Relaxed structures from a DFT study of the etch step *MoO2 + *Cl → MoO2Cl(g) (the Mo is an adatom, and takes Cl from the terrace) on Mo(110) with 5.4 Cl per nm² on its terrace

They can include metastable forms and reference structures, such as a clean host or a free molecule. Learned potentials proposed many of the starting structures, and made any amorphous part.

A slab (Cl6Mo65O2), relaxed in r2SCAN+rVV10 with the first 32 atoms held:
73
Lattice="10.8912 0 0 -3.6304 10.2683 0 0 0 22.5" pbc="T T F"
Mo 0.908 1.284 6
Mo 3.63 1.284 6
Mo 6.353 1.284 6
Mo 9.076 1.284 6
Mo 0 3.851 6
Mo 2.723 3.851 6
Mo 5.446 3.851 6
Mo 8.168 3.851 6
Mo -0.908 6.418 6
Mo 1.815 6.418 6
Mo 4.538 6.418 6
Mo 7.261 6.418 6
Mo -1.815 8.985 6
Mo 0.908 8.985 6
Mo 3.63 8.985 6
Mo 6.353 8.985 6
Mo 0 0 8.223
Mo 2.723 0 8.223
Mo 5.446 0 8.223
Mo 8.168 0 8.223
Mo -0.908 2.567 8.223
Mo 1.815 2.567 8.223
Mo 4.538 2.567 8.223
Mo 7.261 2.567 8.223
Mo -1.815 5.134 8.223
Mo 0.908 5.134 8.223
Mo 3.63 5.134 8.223
Mo 6.353 5.134 8.223
Mo -2.723 7.701 8.223
Mo 0 7.701 8.223
Mo 2.723 7.701 8.223
Mo 5.446 7.701 8.223
Mo 6.357 1.274 10.42
Mo 2.725 3.829 10.406
Mo 8.143 3.874 10.443
Mo -0.901 6.426 10.428
Mo 1.812 6.407 10.448
Mo 7.26 6.399 10.444
Mo 0.905 8.986 10.435
Mo 6.38 9.003 10.39
Mo 0.927 1.275 10.528
Mo 3.629 1.288 10.464
Mo 9.079 1.276 10.468
Mo 0.002 3.852 10.471
Mo 5.471 3.865 10.469
Mo 4.529 6.402 10.452
Mo -1.814 8.992 10.459
Mo 3.646 8.984 10.456
Mo 4.512 2.532 12.512
Mo 9.924 2.6 12.509
Mo 1.012 5.053 12.593
Mo 3.612 5.127 12.619
Mo -2.713 7.706 12.559
Mo 0.007 7.666 12.603
Mo 5.51 7.721 12.577
Mo 4.631 10.219 12.61
Mo 1.865 10.262 12.6
Mo 10.832 0.003 12.73
Mo 7.21 2.48 12.665
Mo 1.781 2.628 12.739
Mo 6.36 5.089 12.746
Mo -1.835 5.227 12.668
Mo 2.653 7.777 12.733
Mo -0.756 10.162 12.706
O 4.939 4.895 14.296
Cl 3.321 1.712 14.548
Mo 4.444 6.723 14.531
Cl 6.947 0.72 14.575
Cl 0.088 1.853 14.572
Cl 7.827 4.091 14.564
Cl -0.153 6.018 14.554
Cl -2.283 9.133 14.555
O 2.882 7.69 14.7

A slab (Cl6Mo65O2), relaxed in r2SCAN+rVV10 with the first 32 atoms held:
73
Lattice="10.8912 0 0 -3.6304 10.2683 0 0 0 22.5" pbc="T T F"
Mo 0.908 1.284 6
Mo 3.63 1.284 6
Mo 6.353 1.284 6
Mo 9.076 1.284 6
Mo 0 3.851 6
Mo 2.723 3.851 6
Mo 5.446 3.851 6
Mo 8.168 3.851 6
Mo -0.908 6.418 6
Mo 1.815 6.418 6
Mo 4.538 6.418 6
Mo 7.261 6.418 6
Mo -1.815 8.985 6
Mo 0.908 8.985 6
Mo 3.63 8.985 6
Mo 6.353 8.985 6
Mo 0 0 8.223
Mo 2.723 0 8.223
Mo 5.446 0 8.223
Mo 8.168 0 8.223
Mo -0.908 2.567 8.223
Mo 1.815 2.567 8.223
Mo 4.538 2.567 8.223
Mo 7.261 2.567 8.223
Mo -1.815 5.134 8.223
Mo 0.908 5.134 8.223
Mo 3.63 5.134 8.223
Mo 6.353 5.134 8.223
Mo -2.723 7.701 8.223
Mo 0 7.701 8.223
Mo 2.723 7.701 8.223
Mo 5.446 7.701 8.223
Mo 3.646 1.262 10.441
Mo 2.705 3.838 10.418
Mo 5.444 3.855 10.417
Mo -0.906 6.424 10.439
Mo 4.528 6.426 10.434
Mo -1.819 8.966 10.436
Mo 0.911 9.002 10.444
Mo 3.606 9.004 10.448
Mo 6.399 8.99 10.417
Mo 0.904 1.278 10.465
Mo 6.331 1.278 10.465
Mo 9.057 1.301 10.455
Mo 8.165 3.838 10.467
Mo -0.008 3.86 10.511
Mo 1.812 6.42 10.458
Mo 7.266 6.402 10.462
Mo 1.864 2.572 12.507
Mo -0.024 7.664 12.545
Mo 5.401 7.775 12.542
Mo 10.798 0.056 12.567
Mo 4.524 2.608 12.599
Mo 7.181 2.639 12.618
Mo 3.661 5.128 12.587
Mo 6.397 5.137 12.645
Mo -1.78 5.213 12.638
Mo -0.917 10.165 12.65
Mo 4.609 10.223 12.569
Mo 5.416 0.009 12.688
Mo -0.858 2.546 12.715
Mo 0.959 5.116 12.723
Mo 2.639 7.74 12.753
Mo 8.107 7.651 12.758
O 6.491 6.704 14.047
Cl 3.958 1.095 14.538
Cl 8.529 3.565 14.529
Mo 4.47 6.573 14.482
Cl 7.079 0.558 14.59
Cl 0.855 3.231 14.622
Cl -0.352 6.298 14.589
Cl -2.544 9.451 14.56
O 2.917 7.518 14.728

A slab (Cl6Mo65O2), relaxed in r2SCAN+rVV10 with the first 32 atoms held:
73
Lattice="10.8912 0 0 -3.6304 10.2683 0 0 0 22.5" pbc="T T F"
Mo 0.908 1.284 6
Mo 3.63 1.284 6
Mo 6.353 1.284 6
Mo 9.076 1.284 6
Mo 0 3.851 6
Mo 2.723 3.851 6
Mo 5.446 3.851 6
Mo 8.168 3.851 6
Mo -0.908 6.418 6
Mo 1.815 6.418 6
Mo 4.538 6.418 6
Mo 7.261 6.418 6
Mo -1.815 8.985 6
Mo 0.908 8.985 6
Mo 3.63 8.985 6
Mo 6.353 8.985 6
Mo 0 0 8.223
Mo 2.723 0 8.223
Mo 5.446 0 8.223
Mo 8.168 0 8.223
Mo -0.908 2.567 8.223
Mo 1.815 2.567 8.223
Mo 4.538 2.567 8.223
Mo 7.261 2.567 8.223
Mo -1.815 5.134 8.223
Mo 0.908 5.134 8.223
Mo 3.63 5.134 8.223
Mo 6.353 5.134 8.223
Mo -2.723 7.701 8.223
Mo 0 7.701 8.223
Mo 2.723 7.701 8.223
Mo 5.446 7.701 8.223
Mo 6.347 1.274 10.427
Mo 2.714 3.819 10.39
Mo 5.463 3.857 10.444
Mo 8.138 3.867 10.443
Mo -0.897 6.418 10.419
Mo 0.906 8.987 10.435
Mo 3.639 8.992 10.448
Mo 6.375 8.99 10.406
Mo 0.922 1.269 10.528
Mo 3.623 1.28 10.46
Mo 9.075 1.281 10.472
Mo 0.008 3.851 10.468
Mo 1.822 6.404 10.456
Mo 4.55 6.431 10.452
Mo 7.256 6.389 10.469
Mo -1.82 8.986 10.463
Mo 9.933 2.612 12.509
Mo -2.697 7.738 12.514
Mo 5.482 0.007 12.601
Mo 4.536 2.555 12.559
Mo 0.987 5.063 12.612
Mo 3.633 5.067 12.577
Mo 0.023 7.658 12.595
Mo 5.447 7.722 12.618
Mo 4.647 10.197 12.593
Mo 10.824 0.01 12.738
Mo 7.164 2.55 12.669
Mo 1.796 2.623 12.732
Mo 6.399 5.143 12.745
Mo -1.745 5.213 12.664
Mo 2.631 7.742 12.734
Mo -0.761 10.158 12.706
O 6.11 6.547 14.294
Mo 4.222 6.405 14.531
Cl 6.982 0.707 14.555
Cl 3.335 1.672 14.555
Cl 0.098 1.868 14.571
Cl 7.832 4.091 14.559
Cl -0.178 6.05 14.576
Cl -2.327 9.134 14.551
O 2.79 7.556 14.7

A slab (Cl5Mo64), relaxed in r2SCAN+rVV10 with the first 32 atoms held:
69
Lattice="10.8912 0 0 -3.6304 10.2683 0 0 0 22.5" pbc="T T F"
Mo 0.908 1.284 6
Mo 3.63 1.284 6
Mo 6.353 1.284 6
Mo 9.076 1.284 6
Mo 0 3.851 6
Mo 2.723 3.851 6
Mo 5.446 3.851 6
Mo 8.168 3.851 6
Mo -0.908 6.418 6
Mo 1.815 6.418 6
Mo 4.538 6.418 6
Mo 7.261 6.418 6
Mo -1.815 8.985 6
Mo 0.908 8.985 6
Mo 3.63 8.985 6
Mo 6.353 8.985 6
Mo 0 0 8.223
Mo 2.723 0 8.223
Mo 5.446 0 8.223
Mo 8.168 0 8.223
Mo -0.908 2.567 8.223
Mo 1.815 2.567 8.223
Mo 4.538 2.567 8.223
Mo 7.261 2.567 8.223
Mo -1.815 5.134 8.223
Mo 0.908 5.134 8.223
Mo 3.63 5.134 8.223
Mo 6.353 5.134 8.223
Mo -2.723 7.701 8.223
Mo 0 7.701 8.223
Mo 2.723 7.701 8.223
Mo 5.446 7.701 8.223
Mo 2.737 3.851 10.437
Mo 5.468 3.861 10.42
Mo 8.149 3.865 10.399
Mo 4.543 6.414 10.444
Mo 7.258 6.392 10.42
Mo 0.897 8.993 10.427
Mo 6.358 8.971 10.437
Mo 0.928 1.269 10.528
Mo 3.626 1.289 10.469
Mo 6.355 1.29 10.458
Mo 9.081 1.276 10.469
Mo 0.008 3.85 10.47
Mo -0.912 6.415 10.459
Mo 1.808 6.42 10.461
Mo -1.822 8.987 10.469
Mo 3.625 8.992 10.461
Mo 9.865 2.649 12.519
Mo 4.507 2.609 12.563
Mo 7.202 2.56 12.629
Mo 1.002 5.071 12.621
Mo 3.634 5.141 12.568
Mo 6.395 5.105 12.554
Mo -1.829 5.193 12.631
Mo 0.043 7.674 12.622
Mo 2.734 7.692 12.575
Mo 5.441 7.693 12.568
Mo 8.115 7.718 12.565
Mo 1.856 10.239 12.625
Mo 4.63 10.203 12.619
Mo 10.822 0.013 12.749
Mo 1.779 2.627 12.747
Mo -0.744 10.153 12.688
Cl 0.064 1.876 14.542
Cl 7.001 0.878 14.552
Cl 3.324 1.694 14.551
Cl -0.303 5.946 14.554
Cl -2.304 9.135 14.553

A slab (Cl6Mo65O2), relaxed in r2SCAN+rVV10 with the first 32 atoms held:
73
Lattice="10.8912 0 0 -3.6304 10.2683 0 0 0 22.5" pbc="T T F"
Mo 0.908 1.284 6
Mo 3.63 1.284 6
Mo 6.353 1.284 6
Mo 9.076 1.284 6
Mo 0 3.851 6
Mo 2.723 3.851 6
Mo 5.446 3.851 6
Mo 8.168 3.851 6
Mo -0.908 6.418 6
Mo 1.815 6.418 6
Mo 4.538 6.418 6
Mo 7.261 6.418 6
Mo -1.815 8.985 6
Mo 0.908 8.985 6
Mo 3.63 8.985 6
Mo 6.353 8.985 6
Mo 0 0 8.223
Mo 2.723 0 8.223
Mo 5.446 0 8.223
Mo 8.168 0 8.223
Mo -0.908 2.567 8.223
Mo 1.815 2.567 8.223
Mo 4.538 2.567 8.223
Mo 7.261 2.567 8.223
Mo -1.815 5.134 8.223
Mo 0.908 5.134 8.223
Mo 3.63 5.134 8.223
Mo 6.353 5.134 8.223
Mo -2.723 7.701 8.223
Mo 0 7.701 8.223
Mo 2.723 7.701 8.223
Mo 5.446 7.701 8.223
Mo 6.346 1.276 10.436
Mo -0.919 6.428 10.446
Mo 7.264 6.417 10.422
Mo 0.89 8.984 10.415
Mo 3.641 8.994 10.438
Mo 6.38 9.027 10.406
Mo 0.933 1.278 10.48
Mo 3.645 1.279 10.463
Mo 9.065 1.307 10.472
Mo 2.717 3.839 10.452
Mo -0.013 3.864 10.484
Mo 5.46 3.86 10.452
Mo 8.151 3.86 10.468
Mo 1.817 6.413 10.479
Mo 4.528 6.397 10.459
Mo -1.805 8.983 10.452
Mo 4.514 2.546 12.547
Mo 10.796 0.052 12.611
Mo -0.835 2.512 12.621
Mo 7.149 2.499 12.648
Mo 1.735 2.63 12.628
Mo 0.978 5.076 12.609
Mo -0.027 7.698 12.592
Mo 2.653 7.732 12.638
Mo 5.471 7.735 12.558
Mo 8.16 7.713 12.597
Mo 1.853 10.195 12.597
Mo 4.588 10.218 12.621
Mo 3.636 5.119 12.658
Mo 6.36 5.118 12.674
Mo 8.991 5.245 12.66
Mo -0.835 10.196 12.701
O 2.846 6.537 14.285
O 5.27 4.99 14.39
Cl 3.129 1.778 14.518
Cl 8.719 3.44 14.481
Cl -0.216 6.117 14.537
Cl -2.48 9.321 14.53
Cl 6.855 0.693 14.582
Mo 4.688 6.744 14.65
Cl 5.418 8.049 16.368

A slab (Cl6Mo65O2), relaxed in r2SCAN+rVV10 with the first 32 atoms held:
73
Lattice="10.8912 0 0 -3.6304 10.2683 0 0 0 22.5" pbc="T T F"
Mo 0.908 1.284 6
Mo 3.63 1.284 6
Mo 6.353 1.284 6
Mo 9.076 1.284 6
Mo 0 3.851 6
Mo 2.723 3.851 6
Mo 5.446 3.851 6
Mo 8.168 3.851 6
Mo -0.908 6.418 6
Mo 1.815 6.418 6
Mo 4.538 6.418 6
Mo 7.261 6.418 6
Mo -1.815 8.985 6
Mo 0.908 8.985 6
Mo 3.63 8.985 6
Mo 6.353 8.985 6
Mo 0 0 8.223
Mo 2.723 0 8.223
Mo 5.446 0 8.223
Mo 8.168 0 8.223
Mo -0.908 2.567 8.223
Mo 1.815 2.567 8.223
Mo 4.538 2.567 8.223
Mo 7.261 2.567 8.223
Mo -1.815 5.134 8.223
Mo 0.908 5.134 8.223
Mo 3.63 5.134 8.223
Mo 6.353 5.134 8.223
Mo -2.723 7.701 8.223
Mo 0 7.701 8.223
Mo 2.723 7.701 8.223
Mo 5.446 7.701 8.223
Mo 6.359 1.287 10.443
Mo 2.733 3.845 10.434
Mo 5.461 3.869 10.441
Mo 8.142 3.871 10.404
Mo -0.917 6.414 10.448
Mo 7.253 6.411 10.415
Mo 0.898 8.985 10.425
Mo 3.643 8.996 10.45
Mo 6.376 9.013 10.387
Mo 0.935 1.273 10.529
Mo 3.633 1.286 10.47
Mo 9.086 1.287 10.461
Mo 0.012 3.848 10.472
Mo 1.817 6.412 10.485
Mo 4.528 6.397 10.469
Mo -1.812 8.991 10.462
Mo 4.488 2.561 12.511
Mo 9.869 2.63 12.522
Mo 7.219 2.507 12.613
Mo 0.969 5.036 12.595
Mo 9.027 5.203 12.617
Mo -0.016 7.663 12.631
Mo 5.494 7.744 12.564
Mo 8.154 7.724 12.556
Mo 1.888 10.191 12.636
Mo 4.616 10.239 12.617
Mo 10.827 0.016 12.724
Mo 1.771 2.608 12.737
Mo 3.65 5.115 12.66
Mo 6.425 5.062 12.675
Mo 2.653 7.733 12.658
Mo -0.752 10.143 12.704
O 2.876 6.539 14.301
O 5.302 4.969 14.379
Cl 3.331 1.682 14.535
Cl 0.069 1.864 14.549
Cl -0.298 5.943 14.538
Cl -2.3 9.142 14.548
Cl 6.97 0.87 14.574
Mo 4.721 6.718 14.643
Cl 5.489 8.029 16.343

A slab (Cl6Mo65O2), relaxed in r2SCAN+rVV10 with the first 32 atoms held:
73
Lattice="10.8912 0 0 -3.6304 10.2683 0 0 0 22.5" pbc="T T F"
Mo 0.908 1.284 6
Mo 3.63 1.284 6
Mo 6.353 1.284 6
Mo 9.076 1.284 6
Mo 0 3.851 6
Mo 2.723 3.851 6
Mo 5.446 3.851 6
Mo 8.168 3.851 6
Mo -0.908 6.418 6
Mo 1.815 6.418 6
Mo 4.538 6.418 6
Mo 7.261 6.418 6
Mo -1.815 8.985 6
Mo 0.908 8.985 6
Mo 3.63 8.985 6
Mo 6.353 8.985 6
Mo 0 0 8.223
Mo 2.723 0 8.223
Mo 5.446 0 8.223
Mo 8.168 0 8.223
Mo -0.908 2.567 8.223
Mo 1.815 2.567 8.223
Mo 4.538 2.567 8.223
Mo 7.261 2.567 8.223
Mo -1.815 5.134 8.223
Mo 0.908 5.134 8.223
Mo 3.63 5.134 8.223
Mo 6.353 5.134 8.223
Mo -2.723 7.701 8.223
Mo 0 7.701 8.223
Mo 2.723 7.701 8.223
Mo 5.446 7.701 8.223
Mo 6.34 1.285 10.448
Mo 2.733 3.809 10.436
Mo 1.791 6.428 10.434
Mo 4.529 6.425 10.434
Mo 7.268 6.412 10.421
Mo 0.906 8.987 10.433
Mo 6.384 9.001 10.419
Mo 0.931 1.266 10.479
Mo 3.647 1.281 10.462
Mo 9.068 1.29 10.469
Mo -0.019 3.856 10.47
Mo 5.462 3.85 10.464
Mo 8.162 3.864 10.467
Mo -0.915 6.428 10.454
Mo -1.804 8.981 10.466
Mo 3.635 8.985 10.461
Mo 3.525 5.161 12.53
Mo 5.446 0.035 12.568
Mo 10.8 0.023 12.607
Mo -0.807 2.496 12.63
Mo 7.246 2.507 12.64
Mo 1.742 2.638 12.598
Mo 0.971 5.095 12.596
Mo 0.021 7.718 12.594
Mo 5.455 7.656 12.596
Mo 8.139 7.667 12.605
Mo 4.615 10.185 12.61
Mo 4.633 2.66 12.749
Mo 6.359 5.121 12.658
Mo 8.976 5.199 12.669
Mo -0.792 10.233 12.695
Mo 2.676 7.74 12.773
O 4.887 4.443 13.959
Cl 6.871 0.678 14.548
Cl 3.031 1.797 14.543
Cl 8.773 3.421 14.512
Cl -0.202 6.14 14.534
Cl -2.471 9.286 14.515
Mo 4.46 6.431 14.58
O 2.998 7.543 14.707
Cl 5.965 6.197 16.323
